Relaxed surfaces of Zr3CN2 (P63/mmc)

Miller indices refer to the conventional cell with roughly a = 3.3 Å, c = 16.3 Å. A slab's termination, or an adsorbate's site, needn't be the most stable one. Unless it was free, the lattice is the bulk crystal's, which may come from another functional.

A (10-10) slab (8 C, 16 N and 24 Zr atoms), relaxed in r2SCAN:
48
Lattice="3.2575 0 0 0 16.1849 0 0 0 29.1053" pbc="T T F"
Zr 0 12.139 7.81
N 1.629 10.745 8.464
N 1.629 13.532 8.464
Zr 0 9.481 9.497
Zr 0 14.797 9.497
C 1.629 8.108 10.307
C 1.629 16.17 10.307
Zr 1.629 12.139 10.384
Zr 0 1.272 11.319
Zr 0 6.821 11.319
N 0 10.724 11.269
N 0 13.553 11.269
N 1.629 2.624 12.201
N 1.629 5.468 12.201
Zr 1.629 9.448 12.256
Zr 1.629 14.829 12.256
Zr 0 4.046 13.026
C 0 0.015 13.119
C 0 8.078 13.119
Zr 0 12.139 13.181
Zr 1.629 1.352 14.083
Zr 1.629 6.74 14.083
N 1.629 10.767 14.13
N 1.629 13.511 14.13
N 0 2.674 14.976
N 0 5.418 14.976
Zr 0 9.445 15.022
Zr 0 14.833 15.022
Zr 1.629 4.046 15.925
C 1.629 8.107 15.986
C 1.629 16.17 15.986
Zr 1.629 12.139 16.079
Zr 0 1.356 16.85
Zr 0 6.737 16.85
N 0 10.717 16.905
N 0 13.561 16.905
N 1.629 2.632 17.837
N 1.629 5.461 17.837
Zr 1.629 9.364 17.786
Zr 1.629 14.913 17.786
Zr 0 4.046 18.721
C 0 0.015 18.798
C 0 8.077 18.798
Zr 1.629 1.388 19.608
Zr 1.629 6.704 19.608
N 0 2.653 20.641
N 0 5.44 20.641
Zr 1.629 4.046 21.295

A (10-11) slab (8 C, 16 N and 24 Zr atoms), relaxed in r2SCAN with the first 24 atoms held:
48
Lattice="3.2575 0 0 1.6287 16.4289 0 0 0 29.1209" pbc="T T F"
Zr 1.629 0.207 12.133
C 3.257 7.003 12.364
Zr 1.629 13.8 12.594
Zr 1.629 5.505 13.057
Zr 3.257 10.99 13.058
N 3.257 1.328 13.283
N 1.629 9.462 13.747
N 3.257 4.06 13.76
C 3.257 14.976 13.753
N 1.629 12.194 14.223
Zr 1.629 2.533 14.448
Zr 3.257 8.018 14.449
Zr 1.629 16.151 14.913
C 1.629 6.519 15.143
Zr 3.257 13.316 15.373
Zr 3.257 5.02 15.836
Zr 1.629 10.505 15.837
N 1.629 0.844 16.063
N 1.629 3.576 16.539
N 3.257 8.978 16.526
C 1.629 14.491 16.532
N 3.257 11.71 17.002
Zr 3.257 2.048 17.227
Zr 1.629 7.533 17.229
Zr 3.257 11.89 7.788
N 1.629 10.399 8.194
N 1.629 13.159 8.662
Zr 3.257 8.963 8.993
C 1.629 7.475 9.565
Zr 3.257 14.246 9.897
Zr 1.629 11.462 10.313
Zr 3.257 6.03 10.353
N 3.257 9.897 10.941
N 1.629 4.479 10.977
C 1.629 15.449 10.951
N 3.257 12.709 11.42
Zr 1.629 8.473 11.707
Zr 3.257 3.151 11.76
Zr 3.257 15.679 17.652
C 3.257 6.043 17.984
Zr 1.629 12.931 18.128
Zr 1.629 4.511 18.528
N 3.257 0.365 18.836
C 3.257 14.038 19.278
N 3.257 3.108 19.378
Zr 1.629 1.598 19.876
Zr 1.629 15.363 20.441
N 1.629 0.051 21.211

A (20-21) slab (16 C, 32 N and 48 Zr atoms), relaxed in r2SCAN with the first 59 atoms held:
96
Lattice="3.2575 0 0 1.6287 32.4926 0 0 0 30.1027" pbc="T T F"
Zr 3.257 17.149 11.716
Zr 1.629 27.972 11.716
Zr 1.629 9.006 11.951
C 1.629 32.003 12.067
Zr 3.257 22.507 12.183
Zr 3.257 3.541 12.418
Zr 1.629 14.363 12.417
N 3.257 26.509 12.532
C 3.257 7.572 12.77
N 1.629 18.365 12.766
N 3.257 29.272 12.773
N 1.629 21.128 13.007
Zr 1.629 0.781 13.122
Zr 3.257 11.603 13.121
Zr 1.629 25.13 13.356
C 3.257 15.634 13.472
Zr 1.629 6.138 13.588
Zr 3.257 19.665 13.823
Zr 1.629 30.487 13.823
N 1.629 10.14 13.937
N 3.257 1.996 14.171
N 1.629 12.903 14.178
C 3.257 23.696 14.175
N 3.257 4.759 14.412
Zr 1.629 16.904 14.527
Zr 3.257 27.727 14.526
Zr 3.257 8.761 14.761
C 3.257 31.758 14.877
Zr 1.629 22.262 14.994
Zr 1.629 3.296 15.229
Zr 3.257 14.118 15.228
N 1.629 26.264 15.342
C 1.629 7.327 15.58
N 3.257 18.12 15.577
N 1.629 29.027 15.583
N 3.257 20.883 15.817
Zr 3.257 0.536 15.932
Zr 1.629 11.358 15.931
Zr 3.257 24.885 16.166
C 1.629 15.389 16.283
Zr 3.257 5.893 16.399
Zr 1.629 19.42 16.634
Zr 3.257 30.242 16.633
N 3.257 9.895 16.748
N 1.629 1.751 16.982
N 3.257 12.658 16.988
C 1.629 23.451 16.985
N 1.629 4.514 17.223
Zr 3.257 16.66 17.337
Zr 1.629 27.482 17.336
Zr 1.629 8.516 17.571
C 1.629 31.513 17.688
Zr 3.257 22.017 17.804
Zr 3.257 3.051 18.039
Zr 1.629 13.874 18.038
N 3.257 26.019 18.153
C 3.257 7.082 18.39
N 1.629 17.875 18.387
N 3.257 28.782 18.394
Zr 3.257 12.065 7.786
N 1.629 10.61 8.318
N 1.629 13.406 8.552
Zr 3.257 9.237 9.225
Zr 3.257 28.192 9.175
Zr 3.257 14.596 9.685
N 1.629 26.736 9.71
C 1.629 7.8 9.935
N 1.629 29.529 9.958
Zr 1.629 11.847 10.336
C 1.629 15.918 10.615
Zr 3.257 25.387 10.639
Zr 3.257 6.417 10.854
N 3.257 10.347 11.089
Zr 3.257 30.701 11.113
N 3.257 13.192 11.338
C 1.629 23.917 11.314
N 1.629 4.902 11.588
Zr 1.629 0.297 18.702
N 1.629 20.681 18.666
Zr 1.629 24.588 18.902
Zr 1.629 5.604 19.114
C 3.257 15.112 19.134
Zr 3.257 19.185 19.414
Zr 1.629 30.095 19.411
N 3.257 1.514 19.785
C 3.257 23.21 19.821
N 3.257 4.298 20.09
Zr 1.629 16.446 20.054
Zr 1.629 21.774 20.534
C 3.257 31.298 20.464
Zr 1.629 2.831 20.718
N 3.257 17.617 21.191
N 3.257 20.408 21.441
Zr 3.257 0.223 21.507
Zr 1.629 18.954 21.968
N 1.629 1.405 22.179

A (10-12) slab (8 C, 16 N and 24 Zr atoms), relaxed in r2SCAN:
48
Lattice="3.2575 0 0 0 17.1402 0 0 0 28.2943" pbc="T T F"
N 1.629 12.138 7.864
Zr 0 13.126 8.787
Zr 1.629 10.432 8.975
N 0 8.875 9.218
Zr 1.629 7.357 9.808
C 0 5.79 10.132
C 1.629 14.258 10.118
N 0 11.492 10.186
Zr 1.629 4.233 10.675
N 0 2.6 11.055
Zr 0 15.24 11.338
Zr 0 9.589 11.537
Zr 1.629 12.416 11.53
Zr 1.629 1.142 11.587
N 1.629 7.957 11.881
Zr 0 6.449 12.416
C 1.629 4.847 12.779
C 0 13.445 12.779
N 1.629 16.246 12.755
N 1.629 10.583 12.881
Zr 0 3.286 13.291
N 1.629 1.727 13.687
Zr 0 0.078 14.111
Zr 1.629 14.421 14.077
Zr 1.629 8.704 14.183
Zr 0 11.502 14.217
N 0 7.055 14.608
Zr 1.629 5.497 15.003
N 0 15.339 15.413
C 0 3.935 15.516
N 0 9.677 15.54
C 1.629 12.477 15.515
Zr 1.629 2.333 15.878
N 0 0.826 16.413
Zr 0 7.641 16.707
Zr 0 13.507 16.764
Zr 1.629 16.334 16.757
Zr 1.629 10.683 16.957
N 1.629 6.183 17.239
Zr 0 4.55 17.619
N 1.629 14.431 18.108
C 1.629 2.993 18.162
C 0 11.665 18.176
Zr 0 1.426 18.486
N 1.629 17.047 19.076
Zr 0 15.491 19.319
Zr 1.629 12.796 19.507
N 0 13.784 20.43
